Relaxed structures: P42/nmc HfO2(001) on C2/m MgV2O6(10-1)

5 cells of HfO2(001) on 2 of MgV2O6(10-1), with [100] along [010]; the film is strained by +0.6% and −2.7% in the plane and +0.7% along its normal. The learned potential PET-MAD placed the film on the substrate, for up to three pairs of terminations. DFT then relaxed up to 6 Å on each side of the interface, with the rest of the substrate held and the rest of the film rigid, and the same atoms of each slab alone.

The interface (35 Hf, 12 Mg, 142 O and 24 V atoms), relaxed in r2SCAN+rVV10:
213
Lattice="3.4688 0 0 0 17.9205 0 0 0 50.4" pbc="T T F"
O 0.003 6.07 6.872
O 0.003 15.03 6.872
O 1.738 4.071 7.005
O 1.738 13.032 7.005
O 0.002 8.691 7.53
O 0.002 17.651 7.53
V 3.467 4.003 7.586
V 3.467 12.964 7.586
O 0.004 2.277 7.786
O 0.004 11.238 7.786
Mg 1.733 1.04 7.944
Mg 1.733 10 7.944
V 0.002 7.112 8.131
V 0.002 16.072 8.131
O 1.735 6.939 8.735
O 1.735 15.899 8.735
O 3.467 4.631 9.105
O 3.467 13.592 9.105
O 1.736 0.602 9.89
O 1.736 9.562 9.89
O 0 7.435 10.257
O 0 16.395 10.257
O 1.734 3.068 10.829
V 1.734 7.24 10.824
O 1.734 12.028 10.829
V 1.734 16.201 10.824
Mg 3.463 4.362 11.078
Mg 3.463 13.322 11.078
V 1.734 1.479 11.309
O 1.734 5.65 11.323
V 1.734 10.439 11.309
O 1.734 14.61 11.323
O 0 1.281 11.87
O 0 10.241 11.87
O 1.734 8.156 12.229
O 1.734 17.116 12.229
O 0 3.916 13.037
O 0 12.876 13.037
O 1.734 1.831 13.396
O 1.734 10.791 13.396
O 0 6.444 13.927
O 0 15.404 13.927
V 0 1.662 13.967
V 0 10.622 13.967
Mg 1.734 7.734 14.201
Mg 1.734 16.694 14.201
V 0 4.845 14.434
V 0 13.805 14.434
O 0 0.064 14.475
O 0 9.024 14.475
O 1.734 4.676 15.005
O 1.734 13.637 15.005
O 0 2.591 15.364
O 0 11.552 15.364
O 1.734 7.311 16.172
O 1.734 16.272 16.172
O 0 5.226 16.531
O 0 14.187 16.531
O 1.734 0.879 17.061
V 1.734 5.058 17.102
O 1.734 9.839 17.061
V 1.734 14.018 17.102
Mg 0 2.169 17.335
Mg 0 11.129 17.335
O 1.734 3.459 17.609
V 1.734 8.241 17.569
O 1.734 12.419 17.609
V 1.734 17.201 17.569
O 0 8.072 18.139
O 0 17.032 18.139
O 1.734 5.987 18.499
O 1.734 14.947 18.499
O 0 1.747 19.306
O 0 10.707 19.306
O 1.724 8.626 19.698
O 1.742 17.581 19.695
O 0.038 13.221 20.121
O 3.423 4.257 20.212
V 3.454 8.444 20.279
V 0.009 17.406 20.28
Mg 1.76 14.59 20.398
Mg 1.692 5.558 20.491
V 3.438 2.667 20.706
O 3.429 6.844 20.748
V 0.045 11.662 20.666
O 0.017 15.79 20.723
O 1.706 2.473 21.275
O 1.784 11.457 21.265
O 0.022 0.321 21.707
O 3.466 9.328 21.693
O 1.757 14.054 22.263
O 1.495 5.182 22.477
O 0.071 11.994 22.738
O 3.434 2.978 22.825
V 1.815 11.873 23.286
V 1.711 2.732 23.393
O 1.532 7.684 23.491
O 1.9 16.515 23.476
Mg 0.018 9.061 23.734
V 1.749 14.84 23.715
O 1.775 1.135 23.844
Mg 0.139 17.726 23.809
V 1.422 6.061 23.891
O 1.816 10.343 23.959
O 0.109 14.763 24.319
O 3.107 5.696 24.449
O 1.907 12.974 24.577
O 1.66 3.55 24.857
O 0.136 9.039 25.802
O 0.363 16.914 25.803
O 0.083 1.72 25.926
O 1.245 6.393 25.912
O 0.28 12.029 26.115
Hf 1.825 2.243 26.709
Hf 2.945 5.828 26.713
Hf 2.018 12.719 26.793
Hf 1.871 9.221 26.887
Hf 2.111 16.629 26.86
O 2.406 4.053 27.509
O 2.091 14.691 27.453
O 2.341 7.505 27.837
O 2.083 0.445 27.85
O 2.097 10.986 27.907
O 0.341 16.523 28.41
O 0.553 2.269 28.51
O 0.532 5.764 28.526
O 0.466 9.28 28.496
O 0.376 12.924 28.487
Hf 0.339 0.42 29.409
Hf 0.34 11.088 29.424
Hf 0.316 14.705 29.38
Hf 0.259 3.98 29.456
Hf 0.301 7.505 29.502
O 2.051 14.995 30.332
O 2.021 4.196 30.435
O 2.066 0.627 30.466
O 2.056 7.736 30.52
O 2.065 11.383 30.486
O 0.303 2.435 31.087
O 0.303 5.949 31.082
O 0.311 9.56 31.061
O 0.312 13.258 31.096
O 0.315 16.751 31.066
Hf 2.043 2.156 32.101
Hf 2.043 5.74 32.101
Hf 2.043 9.324 32.101
Hf 2.043 12.908 32.101
Hf 2.043 16.493 32.101
O 2.043 0.364 33.129
O 2.043 3.948 33.129
O 2.043 7.532 33.129
O 2.043 11.116 33.129
O 2.043 14.7 33.129
O 0.308 2.156 33.645
O 0.308 5.74 33.645
O 0.308 9.324 33.645
O 0.308 12.908 33.645
O 0.308 16.492 33.645
Hf 0.309 0.364 34.673
Hf 0.309 3.948 34.673
Hf 0.309 7.532 34.673
Hf 0.309 11.116 34.673
Hf 0.309 14.7 34.673
O 2.043 0.364 35.741
O 2.043 3.948 35.741
O 2.043 7.532 35.741
O 2.043 11.116 35.741
O 2.043 14.7 35.741
O 0.308 2.156 36.221
O 0.308 5.74 36.221
O 0.308 9.324 36.221
O 0.308 12.908 36.221
O 0.308 16.492 36.221
Hf 2.043 2.156 37.289
Hf 2.043 5.74 37.289
Hf 2.043 9.324 37.289
Hf 2.043 12.908 37.289
Hf 2.043 16.493 37.289
O 2.042 0.364 38.292
O 2.042 3.948 38.292
O 2.042 7.532 38.292
O 2.042 11.117 38.292
O 2.042 14.701 38.292
O 0.305 2.157 38.896
O 0.305 5.741 38.896
O 0.305 9.325 38.896
O 0.305 12.909 38.896
O 0.305 16.493 38.896
Hf 0.295 0.365 39.884
Hf 0.295 3.949 39.884
Hf 0.295 7.533 39.884
Hf 0.295 11.117 39.884
Hf 0.295 14.701 39.884
O 2.03 0.372 40.894
O 2.03 3.956 40.894
O 2.03 7.54 40.894
O 2.03 11.124 40.894
O 2.03 14.708 40.894
O 0.296 2.166 41.604
O 0.296 5.75 41.604
O 0.296 9.334 41.604
O 0.296 12.919 41.604
O 0.296 16.503 41.604
Hf 2.029 2.164 42.581
Hf 2.029 5.748 42.581
Hf 2.029 9.332 42.581
Hf 2.029 12.916 42.581
Hf 2.029 16.5 42.581
O 2.024 0.372 43.512
O 2.024 3.956 43.512
O 2.024 7.54 43.512
O 2.024 11.124 43.512
O 2.024 14.708 43.512

The strained slab of P42/nmc HfO2(001) alone (35 Hf and 70 O atoms), relaxed in r2SCAN+rVV10:
105
Lattice="3.4688 0 0 0 17.9205 0 0 0 30.72" pbc="T T F"
O 0.283 2.167 6.534
O 0.295 5.753 6.534
O 0.351 9.338 6.533
O 0.24 12.922 6.533
O 0.362 16.503 6.533
Hf 2.014 2.169 7.515
Hf 2.028 5.754 7.516
Hf 2.091 9.339 7.515
Hf 1.965 12.922 7.514
Hf 2.104 16.505 7.514
O 2.044 0.377 8.436
O 2.039 3.962 8.437
O 2.045 7.547 8.436
O 2.038 11.131 8.436
O 2.04 14.714 8.436
O 0.315 2.182 9.166
O 0.311 5.766 9.166
O 0.296 9.351 9.167
O 0.322 12.934 9.168
O 0.295 16.518 9.167
Hf 0.314 0.367 10.117
Hf 0.316 3.951 10.117
Hf 0.315 7.536 10.117
Hf 0.314 11.12 10.118
Hf 0.316 14.704 10.118
O 2.049 0.642 11.123
O 2.05 4.226 11.123
O 2.049 7.81 11.123
O 2.049 11.393 11.124
O 2.049 14.978 11.124
O 0.316 2.448 11.78
O 0.316 6.032 11.78
O 0.316 9.615 11.78
O 0.315 13.199 11.78
O 0.317 16.784 11.78
Hf 2.051 2.14 12.794
Hf 2.051 5.724 12.794
Hf 2.051 9.308 12.794
Hf 2.051 12.892 12.794
Hf 2.051 16.477 12.794
O 2.051 0.348 13.821
O 2.051 3.932 13.821
O 2.051 7.516 13.821
O 2.051 11.1 13.821
O 2.051 14.684 13.821
O 0.317 2.14 14.337
O 0.317 5.724 14.337
O 0.317 9.308 14.337
O 0.317 12.892 14.337
O 0.317 16.476 14.337
Hf 0.317 0.348 15.365
Hf 0.317 3.932 15.365
Hf 0.317 7.516 15.365
Hf 0.317 11.1 15.365
Hf 0.317 14.684 15.365
O 2.051 0.348 16.433
O 2.051 3.932 16.433
O 2.051 7.516 16.433
O 2.051 11.1 16.433
O 2.051 14.684 16.433
O 0.317 2.14 16.913
O 0.317 5.724 16.913
O 0.317 9.308 16.913
O 0.317 12.892 16.913
O 0.317 16.476 16.913
Hf 2.051 2.14 17.981
Hf 2.051 5.724 17.981
Hf 2.051 9.308 17.981
Hf 2.051 12.892 17.981
Hf 2.051 16.477 17.981
O 2.05 0.348 18.984
O 2.05 3.932 18.984
O 2.05 7.516 18.984
O 2.05 11.1 18.984
O 2.05 14.684 18.984
O 0.313 2.141 19.588
O 0.313 5.725 19.588
O 0.313 9.309 19.588
O 0.313 12.893 19.588
O 0.313 16.477 19.588
Hf 0.303 0.348 20.576
Hf 0.303 3.933 20.576
Hf 0.303 7.517 20.576
Hf 0.303 11.101 20.576
Hf 0.303 14.685 20.576
O 2.039 0.356 21.586
O 2.039 3.94 21.586
O 2.039 7.524 21.586
O 2.039 11.108 21.586
O 2.039 14.692 21.586
O 0.304 2.15 22.296
O 0.304 5.734 22.296
O 0.304 9.318 22.296
O 0.304 12.902 22.296
O 0.304 16.487 22.296
Hf 2.038 2.147 23.273
Hf 2.038 5.732 23.273
Hf 2.038 9.316 23.273
Hf 2.038 12.9 23.273
Hf 2.038 16.484 23.273
O 2.033 0.356 24.204
O 2.033 3.94 24.204
O 2.033 7.524 24.204
O 2.033 11.108 24.204
O 2.033 14.692 24.204
